Relaxed surfaces of Hf4BN3 (Cmcm)

Miller indices refer to the conventional cell with roughly a = 3.3 Å, b = 37.3 Å, c = 3.2 Å. A slab's termination, or an adsorbate's site, needn't be the most stable one. Unless it was free, the lattice is the bulk crystal's, which may come from another functional.

A (010) slab with BHf2N beyond the crystal's formula (4 B, 14 Hf and 10 N atoms), relaxed in r2SCAN:
28
Lattice="3.1849 0 0 0 3.2637 0 0 0 44.8324" pbc="T T F"
N 2.389 0 7.443
Hf 0.796 1.632 7.567
N 0.796 1.632 9.603
Hf 2.389 0 9.794
Hf 0.796 1.632 11.879
B 2.389 0 12.781
B 0.796 0 13.717
Hf 2.389 1.632 14.59
Hf 0.796 0 16.702
N 2.389 1.632 16.84
N 0.796 0 19.012
Hf 2.389 1.632 18.996
N 2.389 1.632 21.245
Hf 0.796 0 21.325
Hf 2.389 1.632 23.507
N 0.796 0 23.587
Hf 0.796 0 25.836
N 2.389 1.632 25.82
N 0.796 0 27.992
Hf 2.389 1.632 28.13
Hf 0.796 0 30.242
B 2.389 1.632 31.116
B 0.796 1.632 32.051
Hf 2.389 0 32.953
Hf 0.796 1.632 35.039
N 2.389 0 35.23
Hf 2.389 0 37.265
N 0.796 1.632 37.389

A (010) slab (2 B, 8 Hf and 6 N atoms), relaxed in r2SCAN:
16
Lattice="3.1849 0 0 0 3.2637 0 0 0 31.1466" pbc="T T F"
N 0.796 1.632 7.469
Hf 2.389 0 7.638
N 2.389 0 9.726
Hf 0.796 1.632 9.84
Hf 2.389 0 11.956
N 0.796 1.632 12.051
Hf 0.796 1.632 14.214
B 2.389 0 15.125
B 0.796 0 16.022
Hf 2.389 1.632 16.933
N 2.389 1.632 19.096
Hf 0.796 0 19.19
Hf 2.389 1.632 21.306
N 0.796 0 21.42
Hf 0.796 0 23.508
N 2.389 1.632 23.678

A (010) slab with Hf4N4 beyond the crystal's formula (2 B, 12 Hf and 10 N atoms), relaxed in r2SCAN:
24
Lattice="3.1849 0 0 0 3.2637 0 0 0 40.163" pbc="T T F"
N 0.796 1.632 7.466
Hf 2.389 0 7.654
N 2.389 0 9.76
Hf 0.796 1.632 9.814
Hf 2.389 0 11.991
N 0.796 1.632 12.097
N 2.389 0 14.289
Hf 0.796 1.632 14.351
N 0.796 1.632 16.5
Hf 2.389 0 16.603
Hf 0.796 1.632 18.733
B 2.389 0 19.608
B 0.796 0 20.555
Hf 2.389 1.632 21.43
Hf 0.796 0 23.56
N 2.389 1.632 23.663
Hf 2.389 1.632 25.812
N 0.796 0 25.874
N 2.389 1.632 28.066
Hf 0.796 0 28.172
Hf 2.389 1.632 30.349
N 0.796 0 30.403
Hf 0.796 0 32.509
N 2.389 1.632 32.697
